Relaxed structures: Bi(0001) on BeO(10−10) (wurtzite structure)

The metal film is strained to fit the substrate, and the learned potential PET-MAD placed it. DFT then relaxed the substrate's upper half and the film's two nearest planes, with the rest of the film rigid.

The interface (72 Be, 36 Bi and 72 O atoms), relaxed in r2SCAN+rVV10:
180
Lattice="2.6867 8.7249 0 -10.7467 4.3624 0 0 0 31.8222" pbc="T T F"
O -2.688 2.053 5.5
O -0.001 2.053 5.5
O -8.061 6.415 5.5
O -5.374 6.415 5.5
O -2.688 6.415 5.5
O -0.001 6.415 5.5
O -8.061 10.778 5.5
O -5.374 10.778 5.5
O -2.688 10.778 5.5
Be -8.061 3.52 5.75
Be -5.374 3.52 5.75
Be -2.687 3.52 5.75
Be 0 3.52 5.75
Be -8.06 7.883 5.75
Be -5.374 7.883 5.75
Be -2.687 7.883 5.75
Be 0 7.883 5.75
Be -8.061 12.245 5.75
Be -1.344 1.495 6.079
Be -9.404 5.857 6.079
Be -6.717 5.857 6.079
Be -4.031 5.857 6.079
Be -1.344 5.857 6.079
Be 1.343 5.857 6.079
Be -6.717 10.22 6.079
Be -4.031 10.22 6.079
Be -1.344 10.22 6.079
O -9.404 4.211 6.15
O -6.718 4.211 6.15
O -4.031 4.211 6.15
O -1.344 4.211 6.15
O -9.404 8.573 6.15
O -6.718 8.573 6.15
O -4.031 8.573 6.15
O -1.344 8.573 6.15
O 1.342 8.573 6.15
O -4.03 1.653 7.819
O -1.343 1.653 7.819
Be -9.404 4.408 7.84
Be -6.717 4.408 7.84
Be -4.03 4.408 7.84
Be -1.344 4.408 7.84
Be 1.343 4.408 7.84
O -9.403 6.016 7.819
O -6.717 6.016 7.819
O -4.03 6.016 7.819
O -1.344 6.016 7.819
O 1.343 6.016 7.819
Be -6.717 8.771 7.84
Be -4.03 8.771 7.84
Be -1.344 8.771 7.84
Be 1.343 8.771 7.84
O -6.717 10.378 7.819
O -4.03 10.378 7.819
Be -5.373 2.186 8.544
Be -2.687 2.186 8.544
Be 0 2.186 8.544
O -8.06 3.834 8.544
O -5.373 3.834 8.544
O -2.687 3.834 8.544
O 0 3.834 8.544
Be -8.06 6.549 8.544
Be -5.373 6.549 8.544
Be -2.687 6.549 8.544
Be 0 6.549 8.544
O -8.06 8.196 8.544
O -5.373 8.196 8.544
O -2.687 8.196 8.544
O 0 8.196 8.544
Be -8.06 10.911 8.544
Be -5.373 10.911 8.544
O -8.06 12.559 8.544
Be -0.001 0.007 10.142
O -2.687 1.651 10.14
O 0 1.651 10.138
Be -8.063 4.37 10.141
Be -5.375 4.37 10.139
Be -2.688 4.368 10.141
Be -0.001 4.369 10.141
O -8.061 6.014 10.139
O -5.374 6.014 10.14
O -2.688 6.013 10.14
O -0.001 6.014 10.139
Be -8.063 8.733 10.142
Be -5.376 8.732 10.14
Be -2.688 8.731 10.14
Be -0.001 8.731 10.141
O -8.06 10.377 10.138
O -5.375 10.376 10.142
O -2.688 10.376 10.139
Be -4.031 2.224 10.832
Be -1.342 2.222 10.835
O -4.034 3.832 10.849
O -1.343 3.83 10.85
Be -9.406 6.588 10.835
Be -6.718 6.588 10.833
Be -4.03 6.586 10.834
Be -1.344 6.586 10.834
Be 1.343 6.586 10.835
O -4.031 8.194 10.849
O 1.343 8.195 10.85
Be -6.721 10.95 10.835
Be -4.031 10.95 10.832
O -9.405 3.833 10.852
O -6.718 3.834 10.85
O -9.405 8.197 10.851
O -6.72 8.196 10.851
O -1.346 8.194 10.851
O -4.032 2.031 12.527
O -1.343 2.031 12.533
O -9.405 6.395 12.523
O -6.718 6.397 12.531
O -4.031 6.396 12.531
O -1.345 6.394 12.531
O 1.341 6.393 12.523
O -6.722 10.759 12.533
O -4.03 10.76 12.528
Be -6.719 3.681 12.595
Be -4.035 3.675 12.596
Be -1.344 3.675 12.596
Be -9.405 8.04 12.605
Be -6.723 8.043 12.596
Be -4.031 8.04 12.595
Be -1.347 8.038 12.599
Be 1.343 8.038 12.6
Be -6.722 12.404 12.601
Be -2.688 1.345 12.938
Be -8.064 5.713 12.937
Be -5.375 5.711 12.938
Be -2.688 5.709 12.941
Be -0.001 5.708 12.938
Be -5.376 10.077 12.929
Be -2.688 10.071 12.938
Be 0.001 1.351 12.962
Be -8.065 10.077 12.966
O -8.062 4.24 13.171
O -5.376 4.239 13.173
O -2.691 4.232 13.155
O -0.004 4.237 13.176
O -8.062 8.598 13.18
O -5.376 8.605 13.159
O -2.691 8.599 13.172
O -0.002 8.596 13.168
O -8.063 12.961 13.175
Bi -6.854 3.485 16.411
Bi -10.035 6.452 16.373
Bi -5.52 7.838 16.411
Bi -8.673 10.811 16.374
Bi -2.405 5.017 16.458
Bi -1.079 9.376 16.457
Bi 0.184 4.577 18.011
Bi -7.488 5.984 17.996
Bi 1.514 8.936 18.002
Bi -6.131 10.348 17.995
Bi -4.322 3.14 18.091
Bi -2.986 7.497 18.093
Bi -1.557 2.898 20.625
Bi -9.169 4.352 20.625
Bi -4.692 5.806 20.625
Bi -0.214 7.26 20.625
Bi -7.826 8.714 20.625
Bi -3.348 10.168 20.625
Bi -6.632 3.867 22.238
Bi -2.154 5.321 22.238
Bi -9.766 6.775 22.238
Bi -5.289 8.229 22.238
Bi -0.811 9.684 22.238
Bi -8.423 11.138 22.238
Bi -0.96 0.474 24.637
Bi -4.095 3.382 24.637
Bi 0.383 4.836 24.637
Bi -7.229 6.291 24.637
Bi -2.751 7.745 24.637
Bi -5.886 10.653 24.637
Bi -1.557 2.898 26.249
Bi -9.169 4.352 26.249
Bi -4.692 5.806 26.249
Bi -0.214 7.26 26.249
Bi -7.826 8.714 26.249
Bi -3.348 10.168 26.249

The strained film alone (36 Bi atoms), relaxed in r2SCAN+rVV10:
36
Lattice="2.6867 8.7249 0 -10.7467 4.3624 0 0 0 31.8222" pbc="T T F"
Bi -6.845 3.548 16.5
Bi -2.368 5.011 16.503
Bi -9.984 6.465 16.496
Bi -5.504 7.91 16.501
Bi -1.027 9.372 16.503
Bi -8.639 10.827 16.495
Bi -4.288 3.138 18.115
Bi 0.192 4.593 18.112
Bi -7.43 6.039 18.112
Bi -2.947 7.5 18.116
Bi 1.533 8.954 18.112
Bi -6.085 10.403 18.111
Bi -1.557 2.898 20.625
Bi -9.169 4.352 20.625
Bi -4.692 5.806 20.625
Bi -0.214 7.26 20.625
Bi -7.826 8.714 20.625
Bi -3.348 10.168 20.625
Bi -6.632 3.867 22.238
Bi -2.154 5.321 22.238
Bi -9.766 6.775 22.238
Bi -5.289 8.229 22.238
Bi -0.811 9.684 22.238
Bi -8.423 11.138 22.238
Bi -0.96 0.474 24.637
Bi -4.095 3.382 24.637
Bi 0.383 4.836 24.637
Bi -7.229 6.291 24.637
Bi -2.751 7.745 24.637
Bi -5.886 10.653 24.637
Bi -1.557 2.898 26.249
Bi -9.169 4.352 26.249
Bi -4.692 5.806 26.249
Bi -0.214 7.26 26.249
Bi -7.826 8.714 26.249
Bi -3.348 10.168 26.249

The substrate's slab alone (72 Be and 72 O atoms), relaxed in r2SCAN+rVV10:
144
Lattice="2.6867 8.7249 0 -10.7467 4.3624 0 0 0 31.8222" pbc="T T F"
O -2.688 2.053 5.5
O -0.001 2.053 5.5
O -8.061 6.415 5.5
O -5.374 6.415 5.5
O -2.688 6.415 5.5
O -0.001 6.415 5.5
O -8.061 10.778 5.5
O -5.374 10.778 5.5
O -2.688 10.778 5.5
Be -8.061 3.52 5.75
Be -5.374 3.52 5.75
Be -2.687 3.52 5.75
Be 0 3.52 5.75
Be -8.06 7.883 5.75
Be -5.374 7.883 5.75
Be -2.687 7.883 5.75
Be 0 7.883 5.75
Be -8.061 12.245 5.75
Be -1.344 1.495 6.079
Be -9.404 5.857 6.079
Be -6.717 5.857 6.079
Be -4.031 5.857 6.079
Be -1.344 5.857 6.079
Be 1.343 5.857 6.079
Be -6.717 10.22 6.079
Be -4.031 10.22 6.079
Be -1.344 10.22 6.079
O -9.404 4.211 6.15
O -6.718 4.211 6.15
O -4.031 4.211 6.15
O -1.344 4.211 6.15
O -9.404 8.573 6.15
O -6.718 8.573 6.15
O -4.031 8.573 6.15
O -1.344 8.573 6.15
O 1.342 8.573 6.15
O -4.03 1.653 7.819
O -1.343 1.653 7.819
Be -9.404 4.408 7.84
Be -6.717 4.408 7.84
Be -4.03 4.408 7.84
Be -1.344 4.408 7.84
Be 1.343 4.408 7.84
O -9.403 6.016 7.819
O -6.717 6.016 7.819
O -4.03 6.016 7.819
O -1.344 6.016 7.819
O 1.343 6.016 7.819
Be -6.717 8.771 7.84
Be -4.03 8.771 7.84
Be -1.344 8.771 7.84
Be 1.343 8.771 7.84
O -6.717 10.378 7.819
O -4.03 10.378 7.819
Be -5.373 2.186 8.544
Be -2.687 2.186 8.544
Be 0 2.186 8.544
O -8.06 3.834 8.544
O -5.373 3.834 8.544
O -2.687 3.834 8.544
O 0 3.834 8.544
Be -8.06 6.549 8.544
Be -5.373 6.549 8.544
Be -2.687 6.549 8.544
Be 0 6.549 8.544
O -8.06 8.196 8.544
O -5.373 8.196 8.544
O -2.687 8.196 8.544
O 0 8.196 8.544
Be -8.06 10.911 8.544
Be -5.373 10.911 8.544
O -8.06 12.559 8.544
Be -0.003 0.004 10.136
O -2.689 1.651 10.136
O -0.003 1.651 10.136
Be -8.063 4.367 10.136
Be -5.376 4.367 10.136
Be -2.689 4.367 10.136
Be -0.003 4.367 10.136
O -8.063 6.013 10.136
O -5.376 6.013 10.136
O -2.689 6.013 10.136
O -0.003 6.013 10.136
Be -8.063 8.729 10.136
Be -5.376 8.729 10.136
Be -2.689 8.729 10.136
Be -0.003 8.729 10.136
O -8.063 10.376 10.136
O -5.376 10.376 10.136
O -2.689 10.376 10.136
Be -4.033 2.225 10.828
Be -1.346 2.225 10.828
O -9.406 3.831 10.845
O -6.719 3.831 10.845
O -4.033 3.831 10.845
O -1.346 3.831 10.845
Be -9.406 6.587 10.828
Be -6.72 6.587 10.828
Be -4.033 6.587 10.828
Be -1.346 6.587 10.828
Be 1.34 6.587 10.828
O -9.406 8.194 10.845
O -6.719 8.193 10.845
O -4.033 8.193 10.845
O -1.346 8.194 10.845
O 1.341 8.194 10.845
Be -6.72 10.95 10.828
Be -4.033 10.95 10.828
O -4.034 2.026 12.523
O -1.347 2.026 12.523
O -9.407 6.389 12.523
O -6.72 6.389 12.523
O -4.034 6.389 12.523
O -1.347 6.389 12.523
O 1.34 6.389 12.523
O -6.72 10.751 12.523
O -4.034 10.751 12.523
Be -6.72 3.671 12.6
Be -4.034 3.671 12.6
Be -1.347 3.671 12.6
Be -9.407 8.033 12.6
Be -6.72 8.033 12.6
Be -4.034 8.033 12.6
Be -1.347 8.033 12.6
Be 1.34 8.033 12.6
Be -6.72 12.396 12.6
Be -2.691 1.335 12.916
Be -0.004 1.335 12.916
Be -8.064 5.698 12.916
Be -5.377 5.698 12.916
Be -2.691 5.698 12.916
Be -0.004 5.698 12.916
Be -8.064 10.06 12.916
Be -5.377 10.06 12.916
Be -2.69 10.06 12.916
O -8.064 4.232 13.166
O -5.377 4.232 13.166
O -2.691 4.232 13.166
O -0.004 4.232 13.166
O -8.064 8.594 13.166
O -5.377 8.594 13.166
O -2.691 8.594 13.166
O -0.004 8.594 13.166
O -8.064 12.957 13.166

The strained film alone (36 Bi atoms), relaxed in r2SCAN+rVV10:
36
Lattice="2.6867 8.7249 0 -10.7467 4.3624 0 0 0 31.8222" pbc="T T F"
Bi -7.012 3.223 15.186
Bi -2.534 4.677 15.186
Bi -10.146 6.131 15.186
Bi -5.669 7.585 15.186
Bi -1.191 9.039 15.186
Bi -8.803 10.493 15.186
Bi -4.457 2.806 16.802
Bi 0.02 4.26 16.802
Bi -7.592 5.714 16.802
Bi -3.114 7.168 16.802
Bi 1.364 8.622 16.802
Bi -6.248 10.077 16.802
Bi -1.709 2.623 19.358
Bi -9.321 4.077 19.358
Bi -4.843 5.531 19.358
Bi -0.365 6.985 19.358
Bi -7.978 8.439 19.358
Bi -3.5 9.893 19.358
Bi -6.784 3.592 20.971
Bi -2.306 5.046 20.971
Bi -9.918 6.5 20.971
Bi -5.44 7.954 20.971
Bi -0.962 9.408 20.971
Bi -8.575 10.863 20.971
Bi -4.246 3.107 23.369
Bi 0.232 4.561 23.369
Bi -7.381 6.016 23.369
Bi -2.903 7.47 23.369
Bi 1.575 8.924 23.369
Bi -6.037 10.378 23.369
Bi -1.709 2.623 24.982
Bi -9.321 4.077 24.982
Bi -4.843 5.531 24.982
Bi -0.365 6.985 24.982
Bi -7.978 8.439 24.982
Bi -3.5 9.893 24.982
